BiV2F9 (P321)

BiV2F9 was modelled from BiCo2F9 (P321; itself a constructed crystal) by replacing Co by V.

Method
r2SCAN: meta-GGA DFT (VASP), gave the structure
HSE06: hybrid DFT (VASP), at the r2SCAN geometry
PBEsol: plane-wave DFT (VASP), relaxed for itself
PET-OMat-S: machine-learned potential, relaxed for itself

Computing times, on virtual CPUs of a shared Intel Xeon server
Method | k-points | One run
r2SCAN (VASP) | 8×8×5 | not given
r2SCAN (GPAW) | 8×8×5 | 5.4 min on 8 CPUs
PBEsol (VASP) | 8×8×5 | not given
HSE06 (VASP) | 4×4×3 | not given
PET-OMat-S | n/a | under 1 s on 1 CPU
PBEsol+DMFT (w2dynamics) | 8×8×4 | not given
One run is the wall time to compute the 12-atom cell from scratch, at fixed geometry with those k-points, plus any analysis of its bands, orbitals and charges, which differs between methods. DMFT's k-points and times are for primitive cells, which can have fewer atoms, and one run covers its bands and all the iterations of its loop.

Spin-orbit coupling is left out of the properties listed below, though the crystal holds Bi. The density of states is a broadened average over interpolated bands, and can be 20% or more from the value at the Fermi level itself. Bulk BiV2F9 was computed with parallel spins. At its relaxed geometry under PBEsol, one antiparallel start ends about 185 meV per magnetic atom higher, and no other order was tried.

Structure
The crystal is trigonal (P321). Its primitive cell in POSCAR format:
BiV2F9
1.0
5.1168 0 0
-2.5584 4.4313 0
0 0 7.3756
F V Bi
9 2 1
Direct
0.6347 0 0.5
0 0.6347 0.5
0.3653 0.3653 0.5
0.0379 0.3614 0.194
0.6386 0.6765 0.194
0.3235 0.9621 0.194
0.3614 0.0379 0.806
0.6765 0.6386 0.806
0.9621 0.3235 0.806
0.3333 0.6667 0.3546
0.6667 0.3333 0.6454
0 0 0

Properties
Band gap (eV): r2SCAN gives 0.58, HSE06 gives 3.19, PBEsol gives 0.00
Formation energy (eV/atom): r2SCAN gives −3.018, PBEsol gives −2.684
Spin moment per atom (μB): r2SCAN gives 0.33, HSE06 gives 0.33, PBEsol gives 0.33
Volume per atom (Å³): r2SCAN gives 13.94, PBEsol gives 14.57, PET-OMat-S gives 17.10
Density of states within 0.4 eV of E_F (states/eV per atom): PBEsol gives 0.46

In r2SCAN the valence edge is mainly V d; the conduction edge is mainly V d. Dynamical mean-field theory (PBEsol+DMFT in w2dynamics; U = 5.8 eV and J = 0.64 eV on V d; a static U of 12 eV on F p) describes the paramagnet at 600 K. Such results depend on U and J. The paramagnet is an insulator, but the Monte Carlo doesn't settle the size of its gap. It has unscreened d moments of up to 2.0 μB.

Stability
At 0 K, PET-OMat-S finds almost no stiffness against one strain.